Relaxed structures from a DFT study of Te on As's site at the As core of the 30° Shockley partial in GaAs (F-43m)

They can include metastable forms and reference structures, such as a clean host or a free molecule. Learned potentials proposed many of the starting structures, and made any amorphous part.

The defect in the dipole's cell (As287Ga288Te, charge -1), relaxed in r2SCAN:
576
Lattice="21.4436 -19.6645 0.9696 20.3312 19.6645 -0.8532 0 0 16.0337" pbc="T T T"
As 12.497 9.409 -0.358
Ga 28.729 10.246 -0.289
As 17.197 6.133 -0.183
As 24.155 6.127 -0.151
Ga 19.517 6.943 -0.15
Ga 26.461 6.946 -0.205
As 19.492 9.398 -0.162
As 26.432 9.399 -0.209
Ga 14.83 10.217 -0.232
Ga 21.809 10.213 -0.156
As 14.854 12.677 -0.203
Ga 24.126 13.491 -0.151
As 21.916 2.854 -0.072
Ga 17.257 3.679 -0.119
Ga 24.22 3.675 -0.098
As 21.813 12.668 -0.12
Ga 17.186 13.488 -0.129
As 24.158 15.945 -0.071
Ga 15.142 0.405 0.027
Ga 22.03 0.401 0.046
As 17.247 15.943 -0.041
Ga 19.578 16.776 -0.012
As 12.871 -0.435 0.088
Ga 26.86 -2.858 0.237
Ga 12.951 -2.887 0.272
As 29.294 -6.94 0.404
Ga 10.71 -6.202 0.431
As 10.682 -3.771 0.408
As 31.64 -3.587 0.396
Ga 31.622 -6.069 0.497
As 8.393 -6.984 0.593
Ga 6.132 -2.877 0.72
Ga 33.996 -2.808 0.864
As 6.22 -0.405 0.875
Ga 3.954 0.428 0.94
As 41.199 -0.425 1.117
Ga 38.917 0.412 1.172
As 4.225 2.88 1.208
As 34.156 -0.366 1.283
Ga 6.589 3.678 1.272
As 6.64 6.14 1.378
Ga 34.487 3.747 1.508
As 34.528 6.188 1.536
Ga 8.987 6.923 1.557
Ga 11.328 10.252 1.619
As 11.437 2.833 1.699
As 32.187 2.997 1.675
As 13.695 6.141 1.725
Ga 29.91 7.006 1.671
As 29.892 9.446 1.692
Ga 13.753 3.687 1.802
Ga 27.68 3.684 1.85
As 27.624 6.14 1.79
Ga 16.022 6.95 1.807
As 16.004 9.406 1.786
As 22.962 9.389 1.845
Ga 18.329 10.217 1.84
Ga 25.271 10.203 1.806
As 25.258 12.651 1.84
Te 9.475 -0.552 1.907
As 18.433 2.857 1.908
As 25.384 2.858 1.91
Ga 20.745 3.67 1.919
As 20.681 6.123 1.862
Ga 22.993 6.937 1.854
As 18.343 12.673 1.877
Ga 20.664 13.492 1.895
As 23.223 -0.42 2.046
As 30.04 -0.409 1.954
Ga 25.521 0.405 2.008
As 20.714 15.947 1.981
Ga 23.034 16.783 1.959
As 16.257 -0.412 2.084
Ga 11.847 0.443 2.117
Ga 18.56 0.406 2.055
As 18.725 -16.789 2.213
Ga 21.039 -15.959 2.183
As 21.045 -3.686 2.187
Ga 16.397 -2.863 2.204
Ga 23.357 -2.871 2.191
As 21.106 -13.503 2.256
Ga 16.499 -12.668 2.312
Ga 23.427 -12.685 2.269
As 16.504 -10.218 2.332
As 23.451 -10.228 2.293
Ga 18.813 -9.405 2.291
Ga 25.777 -9.418 2.338
As 18.792 -6.953 2.27
As 25.769 -6.96 2.308
Ga 14.149 -6.146 2.338
Ga 21.103 -6.138 2.257
As 14.102 -3.693 2.282
As 28.052 -3.681 2.285
Ga 30.371 -2.822 2.321
Ga 11.87 -9.409 2.448
Ga 28.094 -6.137 2.38
Ga 32.165 0.657 2.377
As 30.451 -10.262 2.488
As 11.844 -6.959 2.456
As 32.792 -6.935 2.538
Ga 9.545 -3.092 2.478
Ga 7.229 -6.207 2.623
As 7.225 -3.767 2.693
Ga 35.133 -6.15 2.76
As 35.186 -3.693 2.846
Ga 37.543 -2.891 2.942
As 2.853 -0.416 2.966
Ga 0.561 0.417 3.034
Ga 7.316 0.47 2.957
As 37.778 -0.438 3.156
Ga 35.498 0.364 3.25
As 7.76 2.869 3.31
As 35.614 2.853 3.461
Ga 10.163 3.577 3.63
As 10.158 6.068 3.603
Ga 33.377 7 3.553
Ga 31.083 3.852 3.689
As 31.05 6.267 3.678
Ga 12.489 6.928 3.704
As 12.493 9.404 3.653
Ga 28.739 10.227 3.722
As 14.935 2.851 3.848
As 28.841 2.864 3.841
As 17.193 6.127 3.827
Ga 26.466 6.951 3.801
As 19.491 9.394 3.846
As 26.433 9.401 3.8
Ga 14.826 10.219 3.779
As 14.846 12.683 3.808
As 21.919 2.854 3.932
Ga 17.256 3.672 3.895
Ga 24.22 3.672 3.908
As 24.161 6.126 3.855
Ga 19.514 6.939 3.86
Ga 21.808 10.211 3.854
As 21.814 12.666 3.89
Ga 17.179 13.489 3.884
Ga 24.128 13.486 3.864
As 24.165 15.943 3.942
Ga 22.057 0.402 4.036
Ga 28.913 0.382 3.978
As 17.233 15.945 3.978
Ga 19.564 16.777 4
As 19.762 -0.417 4.051
As 26.63 -0.422 4.055
Ga 15.093 0.404 4.095
As 22.184 -16.784 4.179
Ga 17.575 -15.965 4.234
Ga 24.516 -15.957 4.19
As 17.575 -3.688 4.204
As 24.534 -3.694 4.218
Ga 19.876 -2.868 4.178
As 12.786 -0.432 4.22
As 17.64 -13.506 4.299
As 24.586 -13.5 4.275
Ga 19.951 -12.685 4.268
Ga 26.92 -12.69 4.341
As 19.968 -10.229 4.291
Ga 15.348 -9.408 4.344
Ga 22.284 -9.413 4.293
As 15.326 -6.96 4.326
As 22.269 -6.958 4.27
Ga 17.63 -6.14 4.271
Ga 24.589 -6.148 4.296
Ga 12.951 -2.886 4.291
Ga 26.85 -2.867 4.253
As 13.045 -10.227 4.42
As 26.951 -10.227 4.358
As 29.298 -6.936 4.411
As 31.655 -3.585 4.4
Ga 29.286 -9.411 4.464
Ga 10.689 -6.164 4.493
Ga 31.627 -6.068 4.502
As 10.662 -3.702 4.538
As 8.39 -6.993 4.61
Ga 6.152 -2.913 4.752
Ga 34.034 -2.846 4.856
Ga 32.248 0.653 4.86
As 6.306 -0.449 4.959
Ga 4.017 0.42 4.991
As 41.156 -0.422 5.131
Ga 38.866 0.414 5.204
As 4.232 2.878 5.224
As 34.366 -0.432 5.277
Ga 6.579 3.697 5.308
As 6.639 6.153 5.392
Ga 34.508 3.753 5.481
As 34.535 6.192 5.533
As 32.225 2.977 5.638
Ga 8.986 6.927 5.57
Ga 11.327 10.255 5.629
As 11.382 2.779 5.726
As 13.676 6.109 5.737
Ga 29.904 7.007 5.711
As 29.892 9.442 5.716
Ga 13.723 3.642 5.817
Ga 27.671 3.685 5.828
As 27.618 6.14 5.799
Ga 16.008 6.933 5.815
As 15.996 9.393 5.793
Ga 18.323 10.206 5.847
Ga 25.272 10.201 5.817
As 30.239 -0.351 5.949
As 18.445 2.857 5.916
As 25.377 2.856 5.918
Ga 20.754 3.672 5.927
As 20.685 6.124 5.869
Ga 22.996 6.937 5.859
As 22.962 9.389 5.853
As 25.259 12.65 5.856
As 18.34 12.663 5.883
Ga 20.66 13.486 5.903
Ga 18.612 0.408 6.042
Ga 25.485 0.402 6.043
As 20.709 15.941 5.984
Ga 23.025 16.778 5.969
As 16.329 -0.425 6.064
As 23.198 -0.424 6.066
As 18.714 -16.787 6.225
Ga 21.032 -15.958 6.195
As 21.044 -3.688 6.196
Ga 16.42 -2.878 6.205
Ga 23.354 -2.874 6.201
As 21.102 -13.502 6.266
Ga 16.504 -12.667 6.316
Ga 23.425 -12.681 6.279
As 16.506 -10.219 6.339
As 23.451 -10.224 6.302
Ga 18.814 -9.406 6.298
As 18.792 -6.954 6.278
As 25.776 -6.951 6.318
Ga 14.169 -6.165 6.339
Ga 21.102 -6.141 6.266
As 14.13 -3.714 6.276
As 28.074 -3.661 6.29
Ga 30.399 -2.784 6.32
Ga 11.617 0.372 6.27
Ga 11.884 -9.456 6.44
Ga 25.779 -9.411 6.351
As 11.879 -7.022 6.437
Ga 28.104 -6.123 6.387
As 30.45 -10.26 6.496
As 32.787 -6.933 6.548
Ga 7.233 -6.212 6.642
Ga 9.523 -3.004 6.636
As 7.225 -3.774 6.736
Ga 35.127 -6.148 6.779
As 35.169 -3.689 6.88
Ga 37.52 -2.878 6.96
As 2.828 -0.419 6.96
Ga 0.551 0.421 7.017
Ga 7.344 0.429 7.031
As 37.693 -0.417 7.199
As 9.519 -0.619 7.289
Ga 35.401 0.446 7.332
As 7.753 2.853 7.322
As 35.594 2.904 7.48
As 10.154 6.077 7.614
Ga 33.378 6.978 7.562
Ga 10.15 3.593 7.651
Ga 31.083 3.728 7.676
As 31.07 6.179 7.678
Ga 12.488 6.928 7.713
As 12.492 9.404 7.659
Ga 28.728 10.228 7.734
As 28.811 2.884 7.84
As 17.197 6.131 7.834
Ga 26.46 6.94 7.813
As 26.43 9.39 7.81
Ga 14.827 10.213 7.786
As 14.851 12.674 7.813
Ga 28.997 0.44 7.913
As 14.952 2.848 7.852
As 21.921 2.852 7.944
Ga 17.264 3.679 7.898
Ga 24.223 3.673 7.918
As 24.155 6.125 7.865
Ga 19.517 6.942 7.867
As 19.49 9.395 7.855
Ga 21.806 10.209 7.862
As 21.807 12.663 7.9
Ga 17.181 13.485 7.888
Ga 24.118 13.482 7.876
As 26.698 -0.411 8.033
As 17.239 15.94 7.974
As 24.139 15.934 7.955
Ga 19.567 16.775 8.004
As 12.971 -0.464 8.146
As 19.754 -0.418 8.072
Ga 15.216 0.407 8.06
Ga 22.045 0.4 8.057
As 22.183 -16.783 8.187
Ga 17.574 -15.958 8.249
Ga 24.515 -15.956 8.205
As 17.579 -3.693 8.217
As 24.541 -3.686 8.226
Ga 19.878 -2.87 8.189
As 17.637 -13.5 8.31
As 24.584 -13.499 8.283
Ga 19.949 -12.682 8.278
As 19.969 -10.226 8.301
Ga 22.285 -9.409 8.303
As 15.327 -6.969 8.339
As 22.272 -6.954 8.278
Ga 17.63 -6.145 8.282
Ga 24.593 -6.142 8.305
Ga 12.991 -2.926 8.294
Ga 26.86 -2.859 8.254
Ga 26.92 -12.694 8.362
As 13.042 -10.245 8.434
As 26.95 -10.23 8.371
Ga 15.345 -9.419 8.354
As 29.293 -6.937 8.421
As 31.64 -3.585 8.413
Ga 29.284 -9.412 8.474
Ga 10.736 -6.308 8.477
Ga 31.621 -6.067 8.514
As 10.76 -3.901 8.492
As 8.396 -7.005 8.621
Ga 6.107 -2.894 8.765
Ga 33.996 -2.806 8.88
As 6.149 -0.429 8.958
Ga 3.906 0.435 9.011
As 41.178 -0.425 9.123
Ga 38.902 0.414 9.181
As 4.219 2.881 9.241
As 34.156 -0.364 9.297
Ga 6.59 3.666 9.332
As 6.639 6.131 9.408
Ga 34.487 3.746 9.525
As 34.527 6.187 9.555
Ga 8.983 6.924 9.585
Ga 11.326 10.252 9.637
As 11.431 2.796 9.711
As 32.187 2.996 9.693
As 13.691 6.126 9.741
Ga 29.909 6.996 9.689
As 29.896 9.433 9.712
As 9.587 -0.636 9.846
Ga 13.745 3.666 9.818
As 27.623 6.135 9.808
Ga 16.017 6.943 9.824
As 16 9.4 9.803
Ga 25.275 10.208 9.824
As 18.444 2.858 9.924
As 25.383 2.856 9.928
Ga 20.752 3.674 9.935
Ga 27.679 3.68 9.868
As 20.685 6.126 9.878
Ga 22.996 6.94 9.87
As 22.965 9.392 9.862
Ga 18.325 10.212 9.857
As 18.336 12.668 9.894
As 25.269 12.657 9.859
Ga 20.655 13.487 9.914
As 30.039 -0.408 9.972
Ga 25.522 0.403 10.027
As 20.696 15.941 9.998
Ga 23.01 16.777 9.983
As 16.328 -0.421 10.094
As 23.224 -0.42 10.067
Ga 11.784 0.375 10.098
Ga 18.608 0.409 10.068
As 18.719 -16.787 10.231
Ga 21.032 -15.955 10.203
As 21.047 -3.686 10.207
Ga 16.425 -2.875 10.217
Ga 23.358 -2.871 10.209
As 21.102 -13.5 10.274
Ga 16.498 -12.669 10.33
Ga 23.423 -12.683 10.289
As 23.448 -10.226 10.312
Ga 18.812 -9.406 10.309
As 18.793 -6.954 10.29
As 25.767 -6.959 10.328
Ga 21.103 -6.139 10.275
As 14.141 -3.719 10.3
As 28.05 -3.68 10.303
Ga 30.37 -2.821 10.339
As 16.504 -10.22 10.352
Ga 25.775 -9.416 10.362
Ga 14.171 -6.168 10.352
Ga 28.092 -6.136 10.398
Ga 32.165 0.656 10.395
As 30.448 -10.262 10.506
Ga 11.89 -9.469 10.465
As 11.889 -7.042 10.475
Ga 9.583 -3.03 10.45
As 32.79 -6.935 10.554
Ga 7.242 -6.186 10.645
As 7.257 -3.746 10.715
Ga 35.131 -6.151 10.776
As 35.184 -3.693 10.863
Ga 7.494 0.357 10.911
Ga 37.539 -2.891 10.959
As 2.772 -0.422 10.987
Ga 0.506 0.423 11.048
As 37.774 -0.437 11.172
Ga 35.496 0.365 11.267
As 7.81 2.799 11.319
As 35.611 2.854 11.481
Ga 10.185 3.575 11.649
As 10.167 6.066 11.615
Ga 33.38 6.992 11.581
Ga 31.083 3.85 11.708
As 31.051 6.264 11.698
Ga 12.492 6.93 11.718
As 12.495 9.406 11.667
Ga 28.738 10.23 11.736
As 17.198 6.131 11.842
Ga 26.466 6.951 11.818
As 26.434 9.401 11.816
Ga 14.826 10.221 11.795
As 14.844 12.683 11.825
As 14.947 2.854 11.859
As 28.841 2.863 11.86
Ga 17.261 3.677 11.907
Ga 24.22 3.673 11.926
As 24.161 6.127 11.872
Ga 19.517 6.942 11.875
As 19.492 9.396 11.863
Ga 21.809 10.213 11.87
As 21.814 12.667 11.905
Ga 17.177 13.489 11.902
Ga 24.126 13.49 11.877
As 24.164 15.942 11.95
Ga 28.912 0.382 11.998
As 21.92 2.855 11.951
As 17.228 15.944 11.996
Ga 19.556 16.776 12.019
As 19.769 -0.415 12.082
As 26.628 -0.422 12.075
Ga 15.135 0.405 12.061
Ga 22.062 0.403 12.06
As 22.175 -16.782 12.198
Ga 24.51 -15.954 12.219
As 17.579 -3.688 12.232
As 24.532 -3.692 12.238
Ga 19.879 -2.867 12.201
As 12.863 -0.437 12.151
Ga 17.571 -15.963 12.253
As 17.637 -13.504 12.319
As 24.582 -13.498 12.294
Ga 19.948 -12.683 12.287
As 19.965 -10.227 12.312
Ga 22.282 -9.411 12.312
As 22.267 -6.956 12.29
Ga 17.632 -6.14 12.294
Ga 24.587 -6.145 12.316
Ga 12.958 -2.893 12.281
Ga 26.849 -2.866 12.272
Ga 26.922 -12.7 12.372
As 26.952 -10.234 12.379
Ga 15.349 -9.409 12.367
As 15.329 -6.961 12.355
As 29.297 -6.937 12.429
As 31.655 -3.585 12.418
As 13.05 -10.239 12.457
Ga 29.285 -9.412 12.483
Ga 10.715 -6.207 12.464
Ga 31.626 -6.068 12.52
As 10.697 -3.776 12.471
As 8.4 -6.993 12.622
Ga 6.138 -2.871 12.753
Ga 34.034 -2.846 12.874
As 6.248 -0.416 12.903
Ga 32.249 0.652 12.879
Ga 3.981 0.419 12.965
As 41.136 -0.423 13.157
Ga 38.853 0.413 13.227
As 4.236 2.871 13.236
As 34.369 -0.433 13.297
Ga 6.613 3.633 13.32
As 6.651 6.11 13.404
Ga 34.507 3.753 13.504
As 34.535 6.193 13.563
Ga 8.99 6.917 13.583
Ga 11.327 10.253 13.644
As 9.433 -0.572 13.73
As 11.427 2.79 13.722
As 32.225 2.977 13.657
As 13.69 6.125 13.749
Ga 29.904 7.012 13.728
As 29.892 9.448 13.732
Ga 13.735 3.663 13.826
Ga 27.671 3.687 13.846
As 27.619 6.142 13.817
Ga 16.016 6.944 13.83
As 16.002 9.401 13.809
Ga 25.276 10.212 13.831
As 18.442 2.86 13.932
As 25.376 2.857 13.937
Ga 20.751 3.674 13.944
As 20.686 6.127 13.886
Ga 22.997 6.941 13.876
As 22.966 9.394 13.869
Ga 18.328 10.212 13.864
As 18.342 12.666 13.899
As 25.27 12.662 13.864
Ga 20.662 13.488 13.918
As 30.24 -0.351 13.967
As 20.712 15.942 13.999
Ga 23.029 16.779 13.976
As 16.308 -0.416 14.079
As 23.195 -0.422 14.092
Ga 11.605 0.344 14.119
Ga 18.595 0.409 14.064
Ga 25.483 0.404 14.065
As 18.709 -16.788 14.243
Ga 21.026 -15.957 14.213
As 21.041 -3.686 14.221
Ga 16.405 -2.869 14.223
Ga 23.351 -2.872 14.222
As 21.1 -13.5 14.284
Ga 16.503 -12.665 14.338
Ga 23.422 -12.679 14.297
As 23.451 -10.222 14.319
Ga 18.812 -9.403 14.32
As 18.789 -6.951 14.303
As 25.776 -6.95 14.334
Ga 21.099 -6.139 14.287
As 14.112 -3.696 14.297
As 28.074 -3.661 14.307
Ga 30.399 -2.784 14.337
As 16.504 -10.216 14.364
Ga 25.778 -9.41 14.367
Ga 14.16 -6.147 14.358
Ga 28.104 -6.123 14.404
As 30.451 -10.267 14.512
Ga 11.88 -9.438 14.467
As 11.87 -7.002 14.457
Ga 9.531 -2.864 14.465
As 32.787 -6.935 14.565
Ga 7.241 -6.173 14.646
As 7.255 -3.736 14.72
Ga 35.127 -6.148 14.796
As 35.17 -3.689 14.898
Ga 37.521 -2.879 14.98
As 2.823 -0.42 14.956
Ga 0.55 0.421 15.034
Ga 7.557 0.354 14.95
As 37.695 -0.419 15.227
As 7.796 2.81 15.344
Ga 35.403 0.443 15.355
As 35.596 2.901 15.5
Ga 10.166 3.589 15.635
As 10.168 6.075 15.626
Ga 33.373 6.995 15.586
Ga 31.084 3.732 15.693
As 31.07 6.184 15.695
Ga 12.494 6.935 15.723
Ga 28.998 0.442 15.93
As 14.944 2.856 15.866
As 28.813 2.887 15.857
As 19.732 -0.415 16.098
As 26.7 -0.41 16.05
As 22.185 -16.783 16.198
Ga 24.518 -15.955 16.209
As 17.561 -3.684 16.239
As 24.542 -3.686 16.243
Ga 19.865 -2.867 16.21
Ga 17.575 -15.959 16.268
As 17.638 -13.501 16.329
As 24.587 -13.499 16.296
Ga 19.95 -12.682 16.296
As 19.97 -10.226 16.319
Ga 22.286 -9.409 16.32
As 22.273 -6.954 16.296
Ga 17.619 -6.136 16.304
Ga 24.593 -6.141 16.321
Ga 26.926 -12.701 16.361
As 26.953 -10.235 16.38
Ga 15.339 -9.406 16.375
As 15.313 -6.954 16.362
As 13.033 -10.222 16.465
Ga 29.285 -9.415 16.488
